Relaxed crystal structures

Cu2Te (P6/mmm), relaxed in r2SCAN:
{"group": "P6/mmm", "cell": {"a": 4.266, "c": 8.842}, "sites": [["Cu", "4h", "1/3", "2/3", 0.1447], ["Te", "2e", 0, 0, 0.2543]]}

SrCu2 (P6/mmm), relaxed in r2SCAN:
{"group": "P6/mmm", "cell": {"a": 4.233, "c": 4.256}, "sites": [["Sr", "1a", 0, 0, 0], ["Cu", "2d", "1/3", "2/3", 0.5]]}

CaCu2 (P6/mmm), relaxed in r2SCAN:
{"group": "P6/mmm", "cell": {"a": 4.158, "c": 3.871}, "sites": [["Ca", "1a", 0, 0, 0], ["Cu", "2d", "1/3", "2/3", 0.5]]}

Sr2Cu3Ga (P6/mmm), relaxed in r2SCAN:
{"group": "P6/mmm", "cell": {"a": 8.569, "c": 4.331}, "sites": [["Sr", "1a", 0, 0, 0], ["Sr", "3f", 0.5, 0, 0], ["Ga", "2d", "1/3", "2/3", 0.5], ["Cu", "6m", 0.1656, 0.3312, 0.5]]}

Sr2PdCu3 (P6/mmm), relaxed in r2SCAN:
{"group": "P6/mmm", "cell": {"a": 8.567, "c": 4.201}, "sites": [["Sr", "1a", 0, 0, 0], ["Sr", "3f", 0.5, 0, 0], ["Pd", "2d", "1/3", "2/3", 0.5], ["Cu", "6m", 0.1631, 0.3262, 0.5]]}

SrCu (P6/mmm), relaxed in r2SCAN:
{"group": "P6/mmm", "cell": {"a": 4.282, "c": 8.196}, "sites": [["Sr", "2e", 0, 0, 0.2574], ["Cu", "2d", "1/3", "2/3", 0.5]]}

Sr2PtCu3 (P6/mmm), relaxed in r2SCAN:
{"group": "P6/mmm", "cell": {"a": 8.501, "c": 4.245}, "sites": [["Sr", "1a", 0, 0, 0], ["Sr", "3f", 0.5, 0, 0], ["Pt", "2d", "1/3", "2/3", 0.5], ["Cu", "6m", 0.164, 0.328, 0.5]]}

Sr2Cu3Au (P6/mmm), relaxed in r2SCAN:
{"group": "P6/mmm", "cell": {"a": 8.679, "c": 4.222}, "sites": [["Sr", "1a", 0, 0, 0], ["Sr", "3f", 0.5, 0, 0], ["Au", "2d", "1/3", "2/3", 0.5], ["Cu", "6m", 0.161, 0.322, 0.5]]}

Ca2LaCu6 (P6/mmm), relaxed in r2SCAN:
{"group": "P6/mmm", "cell": {"a": 4.194, "c": 11.767}, "sites": [["La", "1a", 0, 0, 0], ["Ca", "2e", 0, 0, 0.3369], ["Cu", "4h", "1/3", "2/3", 0.1714], ["Cu", "2d", "1/3", "2/3", 0.5]]}

Sr2LaCu6 (P6/mmm), relaxed in r2SCAN:
{"group": "P6/mmm", "cell": {"a": 7.357, "c": 4.143}, "sites": [["La", "1a", 0, 0, 0], ["Sr", "2c", "1/3", "2/3", 0], ["Cu", "6k", 0.3305, 0, 0.5]]}

BaCaCu8 (P6/mmm), relaxed in r2SCAN:
{"group": "P6/mmm", "cell": {"a": 4.92, "c": 8.937}, "sites": [["Ca", "1a", 0, 0, 0], ["Ba", "1b", 0, 0, 0.5], ["Cu", "2c", "1/3", "2/3", 0], ["Cu", "6i", 0.5, 0, 0.2255]]}

CaCu2 (P6/mmm), relaxed in PBE:
{"group": "P6/mmm", "cell": {"a": 4.23, "c": 3.839}, "sites": [["Ca", "1a", 0, 0, 0], ["Cu", "2d", "1/3", "2/3", 0.5]]}

Ba2PdCu3 (P6/mmm), relaxed in r2SCAN:
{"group": "P6/mmm", "cell": {"a": 8.745, "c": 4.487}, "sites": [["Ba", "1a", 0, 0, 0], ["Ba", "3f", 0.5, 0, 0], ["Pd", "2d", "1/3", "2/3", 0.5], ["Cu", "6m", 0.1633, 0.3266, 0.5]]}
